Relaxed structures from a DFT study of a Ge dangling bond (backed by two O and one Ge) near the interface of GeO2 on Ge(001) (model 2)

They can include metastable forms and reference structures, such as a clean host or a free molecule. Learned potentials proposed many of the starting structures, and made any amorphous part.

A reaction's end (Ge124H5O65, net moment 1 μB), relaxed in r2SCAN:
194
Lattice="11.3532 0 0 0 11.3532 0 -0.3471 0.6245 28.2975" pbc="T T T"
O 11.12 2.549 0.052
Ge 4.576 4.346 0.093
O 6.194 8.186 0.067
Ge 7.64 1.699 0.194
O 0.665 8.413 0.153
O 3.969 9.778 0.318
O 9.873 10.199 0.857
O 9.555 4.546 1.004
Ge 5.22 8.972 1.316
Ge 2.914 5.72 1.422
Ge 5.86 2.859 1.547
Ge 11.077 9.045 1.528
Ge 8.403 5.745 1.644
Ge 8.721 11.365 1.623
Ge 2.247 0.782 1.749
Ge 0.385 2.468 1.728
Ge 1.375 4.433 2.838
Ge 4.137 7.306 2.838
Ge 9.816 7.346 2.842
Ge 6.917 10.169 2.797
Ge 4.194 1.668 2.95
Ge 1.298 10.249 2.998
Ge 9.934 1.532 3.11
Ge 6.976 4.409 3.074
Ge 11.26 5.881 4.228
Ge 5.581 0.197 4.328
Ge 2.727 8.719 4.291
Ge 8.324 8.709 4.259
Ge 8.466 3.016 4.41
Ge 2.804 3.128 4.368
Ge 5.551 5.931 4.355
Ge 11.27 0.153 4.561
Ge 1.296 7.295 5.714
Ge 4.169 10.122 5.744
Ge 6.992 1.612 5.779
Ge 1.392 1.659 5.799
Ge 4.154 4.527 5.816
Ge 9.895 4.477 5.754
Ge 7.004 7.308 5.771
Ge 9.745 10.079 5.79
Ge 2.773 0.204 7.182
Ge 8.387 0.187 7.206
Ge -0.058 3.061 7.193
Ge 5.58 3.062 7.18
Ge 2.705 5.917 7.198
Ge 8.437 5.873 7.157
Ge 5.574 8.72 7.181
Ge 11.205 8.672 7.163
Ge 1.291 10.14 8.547
Ge 4.165 1.637 8.612
Ge 9.843 1.624 8.588
Ge 1.325 4.472 8.643
Ge 7.006 4.476 8.593
Ge 4.152 7.313 8.608
Ge 9.831 7.262 8.627
Ge 6.978 10.139 8.631
Ge 5.575 0.233 10.025
Ge 8.419 3.05 9.99
Ge 5.564 5.868 10.026
Ge 2.705 8.738 9.967
Ge 8.39 8.682 10.02
Ge -0.1 11.55 10.014
Ge 2.742 3.042 10.054
Ge -0.108 5.859 10.061
Ge 6.986 1.681 11.43
Ge 1.338 7.312 11.419
Ge 9.831 10.098 11.415
Ge 4.119 10.155 11.378
Ge 1.31 1.617 11.473
Ge 9.809 4.431 11.464
Ge 4.164 4.46 11.496
Ge 6.962 7.291 11.473
Ge 8.355 11.52 12.745
Ge -0.096 8.679 12.841
Ge 5.464 8.721 12.813
Ge -0.129 3.025 12.899
Ge 5.587 3.056 12.938
Ge 8.385 5.849 12.88
Ge 2.741 5.92 12.867
Ge 2.77 11.546 12.855
Ge 9.755 1.502 14.197
Ge 1.385 10.063 14.23
Ge 6.889 10.175 14.157
Ge 4.188 1.565 14.335
Ge 1.3 4.529 14.266
Ge 9.879 7.224 14.271
Ge 6.979 4.505 14.414
Ge 4.111 7.345 14.364
Ge 8.227 8.604 15.397
Ge -0.022 11.524 15.514
Ge 8.382 2.927 15.628
Ge 2.779 3.117 15.562
Ge -0.137 5.839 15.817
Ge 5.851 6.315 15.796
Ge 2.661 8.689 15.832
Ge 5.522 11.397 15.807
O 7.089 7.515 16.215
H 3.622 3.967 16.524
Ge 1.199 1.804 16.795
O 8.802 9.544 16.785
Ge 10.075 3.99 16.987
Ge 6.921 1.635 17.07
Ge 10.42 10.084 17.242
Ge 1.043 7.436 17.302
Ge 4.028 10.063 17.342
O 5.253 6.164 17.479
O 0.018 2.913 17.567
O -0.072 8.693 17.912
O 5.899 2.718 18.08
Ge 2.558 0.52 18.355
O 9.188 4.193 18.526
O 4.521 8.855 18.596
O 9.937 11.168 18.573
Ge 8.259 11.67 18.668
O 1.675 6.614 18.766
Ge 5.284 7.297 18.826
O 7.224 10.306 18.985
O 3.32 1.934 19.176
Ge 4.972 2.329 19.515
O 1.478 11.044 19.491
O 6.79 7.669 19.676
O 4.399 6.316 19.999
Ge 9.925 4.165 20.097
O 5.691 0.875 20.177
O 10.811 5.653 20.309
Ge 1.209 5.868 20.277
Ge 7.267 9.211 20.335
O 8.597 1.054 20.453
O 10.928 2.767 20.472
O 1.932 4.261 20.53
H 9.53 0.835 20.74
H 8.377 1.973 20.74
O 5.157 3.551 20.729
O 8.878 9.1 20.972
O 8.55 3.798 21.145
Ge 5.046 5.222 21.189
Ge 1.097 11.265 21.169
Ge 1.032 3.032 21.425
O 10.72 11.114 21.437
O 1.743 1.466 21.668
O 1.597 6.837 21.675
O 6.352 9.943 21.655
O 6.601 5.739 21.785
Ge 5.718 11.562 21.791
O 1.792 9.919 22.006
O 3.996 8.265 22.32
Ge 9.733 9.907 22.276
Ge 7.915 4.812 22.439
O 3.933 5.351 22.526
O 4.161 11.293 22.517
O 6.502 1.437 22.732
Ge 3.019 6.827 22.689
Ge 3.323 9.803 22.817
O 9.245 5.844 22.876
O 0.56 3.637 22.989
O 10.413 8.542 23.102
O 8.782 10.932 23.323
O 7.449 3.858 23.802
Ge 9.371 7.314 23.81
O 7.729 7.93 23.965
Ge 6.704 2.34 24.212
O 0.585 11.013 24.218
O 2.642 6.943 24.392
H 1.315 10.389 24.387
O 2.995 9.731 24.551
Ge 0.921 3.269 24.662
O 2.558 2.668 24.775
Ge 8.465 11.198 25.027
O 5.316 2.803 25.134
O 7.85 1.476 25.197
O 10.267 7.058 25.261
O 5.125 8.109 25.297
O -0.155 2.099 25.392
O 0.723 4.799 25.437
Ge 3.376 8.204 25.375
Ge 6.835 8.459 25.389
O 7.138 10.18 25.556
Ge 0.113 11.748 25.728
Ge 3.804 2.736 25.992
O 9.856 11.107 26.083
Ge 10.788 5.689 26.193
O 9.373 4.708 26.514
O 7.542 7.535 26.685
O 2.548 8.17 26.888
O 3.858 1.292 26.984
O 3.5 4.142 26.987
O 1.29 11.356 26.957
H 6.627 1.841 27.218
O 5.342 6.111 27.617
O 0.16 6.393 27.603
Ge 2.676 11.789 27.991
Ge 9.164 3.89 28.062
Ge 6.61 7.229 28.146
Ge 1.325 7.631 28.073

A reaction's end (Ge124H5O65, net moment 1 μB), relaxed in r2SCAN:
194
Lattice="11.3532 0 0 0 11.3532 0 -0.3471 0.6245 28.2975" pbc="T T T"
O 11.111 2.526 0.056
Ge 4.564 4.33 0.1
O 6.197 8.177 0.102
Ge 7.636 1.68 0.169
O 0.674 8.41 0.172
O 3.965 9.783 0.32
O 9.862 10.179 0.868
O 9.538 4.505 1.023
Ge 5.2 8.966 1.323
Ge 2.897 5.705 1.417
Ge 5.857 2.836 1.54
Ge 11.069 9.027 1.534
Ge 8.394 5.724 1.635
Ge 8.705 11.352 1.614
Ge 2.243 0.762 1.738
Ge 0.373 2.448 1.73
Ge 1.365 4.414 2.837
Ge 4.119 7.287 2.835
Ge 9.807 7.32 2.838
Ge 6.905 10.154 2.797
Ge 4.188 1.647 2.945
Ge 1.29 10.234 2.996
Ge 9.919 1.511 3.106
Ge 6.966 4.39 3.068
Ge 11.254 5.862 4.23
Ge 5.572 0.18 4.332
Ge 2.715 8.7 4.292
Ge 8.318 8.688 4.254
Ge 8.454 2.998 4.407
Ge 2.799 3.109 4.363
Ge 5.542 5.913 4.35
Ge 11.261 0.137 4.558
Ge 9.887 4.453 5.75
Ge 1.287 7.276 5.717
Ge 4.16 10.097 5.742
Ge 1.387 1.64 5.795
Ge 6.984 1.592 5.781
Ge 4.147 4.506 5.812
Ge 6.998 7.287 5.765
Ge 9.74 10.057 5.786
Ge 2.768 0.187 7.18
Ge 8.386 0.165 7.203
Ge -0.058 3.042 7.194
Ge 5.576 3.047 7.181
Ge 2.703 5.896 7.198
Ge 8.435 5.856 7.156
Ge 5.575 8.698 7.184
Ge 11.201 8.657 7.167
Ge 1.292 10.122 8.548
Ge 4.163 1.617 8.607
Ge 9.843 1.599 8.584
Ge 1.321 4.455 8.643
Ge 7.007 4.455 8.591
Ge 9.828 7.244 8.625
Ge 4.154 7.286 8.608
Ge 6.979 10.119 8.629
Ge 8.425 3.029 9.989
Ge 5.575 5.851 10.031
Ge 2.716 8.723 9.967
Ge 8.394 8.666 10.019
Ge -0.092 11.536 10.016
Ge 5.579 11.57 10.022
Ge 2.746 3.026 10.05
Ge -0.108 5.846 10.061
Ge 6.992 1.658 11.427
Ge 1.348 7.297 11.411
Ge 4.13 10.139 11.377
Ge 9.835 10.079 11.408
Ge 1.319 1.605 11.472
Ge 4.174 4.433 11.491
Ge 9.813 4.412 11.459
Ge 6.969 7.275 11.475
Ge 8.373 11.509 12.748
Ge -0.081 8.667 12.834
Ge 5.49 8.723 12.82
Ge -0.112 3.023 12.898
Ge 5.604 3.038 12.947
Ge 8.39 5.825 12.88
Ge 2.762 5.912 12.858
Ge 2.787 11.537 12.851
Ge 9.766 1.507 14.19
Ge 9.902 7.194 14.248
Ge 1.391 10.061 14.217
Ge 6.915 10.167 14.175
Ge 4.212 1.54 14.339
Ge 1.33 4.521 14.261
Ge 6.994 4.48 14.427
Ge 4.127 7.341 14.351
Ge 8.263 8.572 15.386
Ge -0.028 11.514 15.5
Ge 8.401 2.907 15.648
Ge 2.797 3.099 15.558
Ge -0.099 5.842 15.812
Ge 5.855 6.299 15.788
Ge 2.686 8.702 15.819
Ge 5.608 11.442 15.836
O 7.121 7.47 16.172
H 3.646 3.956 16.506
Ge 1.214 1.777 16.782
O 8.847 9.435 16.801
Ge 10.118 3.981 16.969
Ge 7.027 1.607 17.168
Ge 10.415 10.097 17.238
Ge 1.067 7.463 17.29
Ge 4.046 10.111 17.301
O 5.238 6.192 17.459
O 0.053 2.899 17.556
O 0.006 8.754 17.9
O 5.937 2.718 18.072
Ge 2.602 0.566 18.37
O 9.216 4.248 18.466
O 4.538 8.895 18.53
O 9.977 11.215 18.527
O 1.685 6.633 18.741
Ge 5.285 7.33 18.809
Ge 8.302 11.703 18.822
O 7.244 10.294 18.902
O 3.33 2.058 19.056
Ge 4.987 2.374 19.506
O 1.567 11.057 19.508
O 6.782 7.69 19.66
O 4.386 6.364 19.979
Ge 9.842 4.259 20.09
O 5.485 0.832 20.16
O 10.776 5.734 20.256
Ge 1.17 5.913 20.259
Ge 7.272 9.251 20.29
O 8.329 0.999 20.459
O 10.809 2.847 20.52
O 1.857 4.294 20.499
H 9.221 1.263 20.734
O 5.169 3.614 20.699
O 8.41 4.066 21.045
O 8.871 9.088 20.954
Ge 5.014 5.273 21.191
Ge 1.12 11.286 21.177
Ge 0.958 3.075 21.409
O 10.765 11.097 21.424
O 1.715 1.527 21.616
O 1.57 6.906 21.641
O 6.353 9.977 21.61
Ge 5.759 11.61 21.782
O 6.486 5.85 21.924
O 1.873 9.977 22.019
Ge 9.714 9.956 22.225
Ge 7.869 4.932 22.448
O 4.009 8.277 22.359
O 3.829 5.357 22.471
O 6.471 1.548 22.69
Ge 2.98 6.863 22.674
O 4.273 11.306 22.66
O 9.229 5.92 22.904
Ge 3.384 9.84 22.854
H 9.634 2.136 23.009
O 0.57 3.693 22.994
O 10.391 8.625 23.127
O 8.733 10.946 23.291
O 7.468 3.924 23.805
Ge 9.366 7.389 23.824
O 7.711 7.974 23.986
Ge 6.716 2.402 24.18
O 0.626 11.094 24.197
O 2.622 6.954 24.388
H 1.33 10.441 24.366
O 2.989 9.742 24.58
Ge 0.932 3.307 24.658
O 2.571 2.703 24.763
Ge 8.454 11.229 24.994
O 7.835 1.504 25.175
O 5.348 2.846 25.164
O 10.258 7.103 25.28
O -0.129 2.145 25.424
O 0.722 4.831 25.45
O 5.114 8.124 25.358
Ge 3.362 8.207 25.375
Ge 6.822 8.497 25.404
O 7.146 10.213 25.587
Ge 0.116 11.784 25.71
Ge 3.818 2.748 25.975
O 9.857 11.141 26.043
Ge 10.772 5.715 26.183
O 9.365 4.722 26.519
O 7.533 7.554 26.695
O 2.54 8.15 26.898
O 3.853 1.298 26.97
O 3.485 4.13 27.004
O 1.27 11.36 26.962
H 6.616 1.806 27.203
O 5.334 6.099 27.64
O 0.126 6.395 27.62
Ge 9.163 3.878 28.049
Ge 2.671 11.788 27.966
Ge 6.603 7.223 28.143
Ge 1.311 7.618 28.067

A reaction's end (Ge124H5O65, net moment 1 μB), relaxed in r2SCAN:
194
Lattice="11.3532 0 0 0 11.3532 0 -0.3471 0.6245 28.2975" pbc="T T T"
O 11.164 2.571 0.083
Ge 4.59 4.389 0.148
O 6.243 8.21 0.092
Ge 7.682 1.73 0.229
O 0.668 8.437 0.157
O 4.056 9.848 0.326
O 9.913 10.234 0.883
O 9.603 4.582 1.008
Ge 5.278 9.014 1.335
Ge 2.942 5.789 1.43
Ge 11.114 9.074 1.547
Ge 5.898 2.894 1.575
Ge 8.768 0.049 1.657
Ge 8.447 5.769 1.658
Ge 2.302 0.816 1.761
Ge 0.436 2.5 1.754
Ge 1.421 4.475 2.85
Ge 6.969 10.198 2.825
Ge 4.185 7.348 2.855
Ge 9.857 7.372 2.861
Ge 4.242 1.694 2.977
Ge 1.349 10.276 3.007
Ge 9.99 1.56 3.14
Ge 7.027 4.434 3.098
Ge -0.051 5.906 4.247
Ge 2.773 8.747 4.311
Ge 8.37 8.731 4.284
Ge 5.627 0.22 4.353
Ge 8.514 3.038 4.434
Ge 2.85 3.161 4.383
Ge 5.597 5.958 4.37
Ge -0.028 0.174 4.581
Ge 1.345 7.315 5.731
Ge 7.042 1.629 5.801
Ge 1.445 1.682 5.819
Ge 4.205 4.549 5.835
Ge 9.945 4.497 5.775
Ge 7.05 7.327 5.794
Ge 4.217 10.142 5.766
Ge 9.798 10.098 5.81
Ge 2.824 0.221 7.203
Ge 8.437 0.201 7.227
Ge -0.01 3.076 7.215
Ge 5.628 3.077 7.199
Ge 2.752 5.933 7.216
Ge 8.484 5.886 7.176
Ge 5.619 8.735 7.204
Ge 11.253 8.684 7.182
Ge 4.222 1.647 8.634
Ge 9.892 1.636 8.61
Ge 7.058 4.484 8.612
Ge 4.2 7.323 8.631
Ge 9.883 7.269 8.646
Ge 1.341 10.149 8.563
Ge 1.377 4.484 8.664
Ge 7.03 10.15 8.651
Ge 8.467 3.057 10.018
Ge 5.615 5.872 10.041
Ge 2.749 8.744 9.99
Ge 8.437 8.682 10.035
Ge -0.053 11.552 10.028
Ge 5.631 0.241 10.051
Ge 2.793 3.045 10.069
Ge -0.059 5.865 10.085
Ge 1.386 7.316 11.449
Ge 9.881 10.092 11.426
Ge 4.169 10.158 11.395
Ge 1.361 1.614 11.483
Ge 7.043 1.682 11.467
Ge 9.86 4.436 11.491
Ge 4.223 4.456 11.506
Ge 7.011 7.29 11.491
Ge 5.507 8.713 12.826
Ge 8.416 11.504 12.767
Ge -0.078 3.012 12.91
Ge 8.428 5.85 12.908
Ge 2.801 5.909 12.875
Ge -0.057 8.68 12.87
Ge 2.817 11.545 12.869
Ge 5.632 3.056 12.969
Ge 9.83 1.474 14.219
Ge 1.438 10.061 14.248
Ge 6.931 10.164 14.167
Ge 1.366 4.507 14.264
Ge 9.918 7.225 14.307
Ge 4.223 1.562 14.359
Ge 7.036 4.495 14.448
Ge 4.169 7.323 14.379
Ge 8.254 8.605 15.438
Ge 8.434 2.886 15.63
Ge 2.822 3.112 15.605
Ge 0.078 11.537 15.569
Ge -0.072 5.803 15.796
Ge 5.901 6.303 15.839
Ge 2.697 8.655 15.831
Ge 5.558 11.389 15.81
O 7.117 7.525 16.27
H 3.692 3.985 16.524
O 8.818 9.6 16.804
Ge 1.279 1.812 16.915
Ge 10.147 3.956 16.952
Ge 7.006 1.562 17.086
Ge 10.48 10.056 17.239
Ge 1.077 7.395 17.296
Ge 4.06 10.035 17.32
O 5.275 6.149 17.514
O 0.032 2.877 17.663
O -0.092 8.611 17.87
O 6.043 2.613 18.204
Ge 2.648 0.449 18.436
O 9.162 4.307 18.384
O 4.561 8.855 18.595
O 10.016 11.083 18.62
Ge 8.343 11.579 18.64
O 1.66 6.61 18.797
Ge 5.279 7.282 18.859
O 7.159 10.379 19.114
O 3.557 1.656 19.406
O 1.54 10.891 19.483
Ge 5.129 2.315 19.658
O 6.764 7.653 19.744
Ge 9.67 4.422 20.03
O 4.351 6.346 20.026
O 10.645 5.843 20.246
O 8.582 1.196 20.276
Ge 1.049 5.901 20.273
Ge 7.21 9.205 20.407
H 9.391 1.761 20.474
O 1.611 4.226 20.455
H 7.727 1.551 20.621
O 10.486 2.95 20.639
O 6.088 1.198 20.652
O 5.098 3.659 20.734
O 8.144 4.376 20.838
O 8.808 9.044 21.034
Ge 0.98 11.191 21.108
Ge 4.898 5.281 21.286
Ge 0.737 3.033 21.415
O 10.632 11.064 21.41
O 1.489 1.481 21.455
O 1.381 6.814 21.724
O 6.302 9.893 21.757
O 3.912 11.16 21.946
Ge 5.621 11.481 21.959
O 1.579 9.859 22.05
O 6.277 5.827 22.219
O 3.84 8.183 22.23
Ge 9.675 9.908 22.295
Ge 7.718 4.885 22.451
O 3.619 5.283 22.472
Ge 2.821 6.81 22.709
Ge 3.193 9.747 22.659
O 0.472 3.576 23.037
O 9.074 5.768 23.097
O 10.349 8.534 23.129
O 7.422 3.393 23.289
O 8.745 10.956 23.356
O 5.926 0.891 23.479
Ge 9.308 7.329 23.872
O 7.696 8.018 23.999
O 0.673 11.176 24.233
Ge 6.632 2.251 24.324
O 2.576 7.033 24.422
O 3.082 9.821 24.425
H 1.431 10.579 24.367
Ge 0.968 3.307 24.691
O 2.644 2.791 24.758
Ge 8.493 11.236 25.074
O 7.914 1.531 25.266
O 5.433 3.059 25.298
O 10.244 7.099 25.304
O 5.116 8.178 25.332
Ge 3.373 8.314 25.334
O 0.753 4.88 25.373
Ge 6.826 8.525 25.44
O -0.046 2.178 25.555
O 7.204 10.219 25.691
Ge 0.174 11.804 25.779
Ge 3.848 2.84 26.027
O 9.921 11.14 26.085
Ge 10.826 5.727 26.192
O 9.431 4.717 26.524
O 7.534 7.53 26.685
O 2.529 8.333 26.844
O 3.895 1.349 26.949
O 1.356 11.353 26.988
O 3.457 4.185 27.074
H 6.658 1.837 27.274
O 5.355 6.138 27.65
O 0.241 6.416 27.588
Ge 1.368 7.696 28.046
Ge 2.742 11.841 27.994
Ge 9.213 3.913 28.078
Ge 6.636 7.244 28.169

A reaction's end (Ge124H5O65, net moment 1 μB), relaxed in r2SCAN:
194
Lattice="11.3532 0 0 0 11.3532 0 -0.3471 0.6245 28.2975" pbc="T T T"
O 11.099 2.52 0.046
Ge 4.542 4.339 0.108
O 6.24 8.192 0.146
Ge 7.625 1.674 0.159
O 0.629 8.364 0.159
O 3.985 9.79 0.282
O 9.836 10.165 0.862
O 9.525 4.5 1.007
Ge 5.187 8.97 1.325
Ge 2.861 5.681 1.441
Ge 5.844 2.834 1.532
Ge 11.044 9.012 1.524
Ge 8.379 5.709 1.634
Ge 8.683 11.342 1.608
Ge 2.233 0.754 1.73
Ge 0.354 2.435 1.723
Ge 4.091 7.284 2.829
Ge 9.784 7.312 2.84
Ge 6.883 10.155 2.805
Ge 4.171 1.647 2.942
Ge 1.336 4.393 2.856
Ge 1.27 10.224 2.982
Ge 9.896 1.502 3.101
Ge 6.95 4.381 3.069
Ge 11.229 5.856 4.237
Ge 5.551 0.182 4.335
Ge 5.519 5.909 4.343
Ge 2.692 8.695 4.29
Ge 8.296 8.683 4.255
Ge 8.434 2.989 4.411
Ge 2.778 3.095 4.372
Ge 11.24 0.127 4.548
Ge 1.265 7.273 5.721
Ge 4.135 10.096 5.741
Ge 1.361 1.627 5.795
Ge 6.959 1.589 5.79
Ge 9.862 4.449 5.753
Ge 4.125 4.505 5.812
Ge 6.973 7.282 5.763
Ge 9.72 10.053 5.788
Ge 2.742 0.18 7.182
Ge 8.363 0.16 7.207
Ge -0.082 3.035 7.191
Ge 5.547 3.045 7.188
Ge 2.681 5.893 7.202
Ge 8.41 5.854 7.157
Ge 5.551 8.696 7.179
Ge 11.179 8.655 7.174
Ge 4.125 1.616 8.614
Ge 9.819 1.599 8.584
Ge 1.293 4.449 8.643
Ge 6.987 4.452 8.591
Ge 9.799 7.244 8.63
Ge 4.134 7.287 8.608
Ge 1.272 10.121 8.558
Ge 6.949 10.116 8.632
Ge 8.401 3.027 9.992
Ge 5.557 5.851 10.024
Ge 2.698 8.72 9.973
Ge 8.366 8.67 10.028
Ge -0.116 11.54 10.018
Ge 5.543 11.568 10.023
Ge 2.706 3.025 10.064
Ge 11.214 5.837 10.06
Ge 6.958 1.657 11.42
Ge 1.319 7.29 11.4
Ge 4.105 10.141 11.396
Ge 9.807 10.096 11.411
Ge 1.271 1.61 11.498
Ge 4.154 4.439 11.479
Ge 9.783 4.408 11.472
Ge 6.948 7.269 11.481
Ge 2.741 5.913 12.842
Ge -0.111 8.664 12.814
Ge 5.477 8.72 12.83
Ge 8.331 11.516 12.752
Ge 5.573 3.04 12.933
Ge 11.184 3.023 12.94
Ge 8.37 5.825 12.894
Ge 2.748 11.537 12.866
Ge 9.679 1.507 14.244
Ge 1.335 10.054 14.215
Ge 6.907 10.168 14.196
Ge 4.205 1.54 14.334
Ge 1.326 4.527 14.255
Ge 9.888 7.21 14.252
Ge 4.079 7.359 14.343
Ge 6.949 4.483 14.424
Ge 8.257 8.575 15.425
Ge 2.763 3.067 15.547
Ge -0.14 11.452 15.5
Ge 8.338 2.951 15.712
Ge -0.047 5.908 15.791
Ge 5.802 6.304 15.758
Ge 2.667 8.738 15.819
Ge 5.619 11.488 15.83
O 7.077 7.463 16.128
H 3.563 3.905 16.552
Ge 1.138 1.729 16.702
Ge 10.162 4.08 16.916
O 8.831 9.286 16.93
Ge 1.089 7.503 17.346
Ge 10.347 10.082 17.313
Ge 4.03 10.175 17.281
O 0.002 2.88 17.452
O 5.231 6.192 17.45
Ge 7.292 2.396 17.829
O 5.517 2.104 17.938
O 0.035 8.798 17.961
Ge 2.453 0.525 18.337
O 9.502 4.532 18.503
O 4.479 8.915 18.484
O 9.937 11.26 18.558
H 7.42 3.651 18.675
O 1.727 6.645 18.779
Ge 5.285 7.383 18.759
O 7.183 10.542 18.872
Ge 8.335 0.525 18.969
O 3.037 2.057 19.094
Ge 4.711 2.225 19.506
O 6.804 7.832 19.516
O 1.45 11.026 19.494
O 4.44 6.421 19.977
Ge 10.118 4.254 20.106
Ge 7.251 9.386 20.186
O -0.234 2.826 20.314
Ge 1.371 5.923 20.345
O 5.061 0.753 20.366
O 5.238 3.606 20.409
O 10.99 5.713 20.508
O 2.107 4.314 20.574
O 8.281 0.823 20.717
O 8.87 9.23 20.82
H 8.609 1.683 21.018
Ge 5.13 5.22 21.043
O 8.763 3.826 21.137
Ge 1.211 11.252 21.207
Ge 1.165 3.029 21.358
O 6.732 5.703 21.521
O 10.875 11.099 21.527
O 6.333 9.992 21.561
O 1.88 1.47 21.656
O 1.833 6.892 21.718
O 2.121 9.967 21.922
Ge 5.72 11.594 21.891
Ge 9.683 10.012 22.165
Ge 7.992 4.837 22.348
O 4.137 5.304 22.476
O 4.198 8.24 22.514
O 6.426 1.647 22.639
Ge 3.237 6.776 22.753
O 0.592 3.612 22.907
O 9.248 5.919 22.859
O 10.307 8.635 23.049
Ge 3.477 9.774 22.976
O 4.484 11.177 23.068
O 8.704 10.965 23.27
O 7.437 3.957 23.736
Ge 9.321 7.393 23.777
O 7.657 7.938 23.983
Ge 6.709 2.433 24.167
O 0.699 11.057 24.191
H 1.334 10.343 24.403
O 2.866 6.74 24.468
Ge 0.952 3.314 24.587
O 2.851 9.559 24.616
O 2.615 2.78 24.708
Ge 8.478 11.249 24.976
O 7.846 1.526 25.131
O 5.381 2.886 25.201
O 10.214 7.108 25.239
O 0.666 4.851 25.329
O -0.074 2.138 25.375
Ge 6.85 8.509 25.432
Ge 3.388 8.098 25.451
O 5.129 8.242 25.475
O 7.213 10.214 25.616
Ge 0.159 11.779 25.676
Ge 3.822 2.782 25.962
O 9.889 11.17 26.011
Ge 10.733 5.707 26.122
O 9.344 4.697 26.488
O 7.545 7.543 26.715
O 3.831 1.316 26.933
O 3.465 4.144 27.009
O 2.542 8.044 26.955
O 1.266 11.354 26.971
H 6.606 1.794 27.194
O 0.097 6.347 27.573
O 5.289 6.136 27.651
Ge 9.154 3.874 28.032
Ge 2.677 11.796 27.952
Ge 1.26 7.559 28.085
Ge 6.594 7.223 28.153
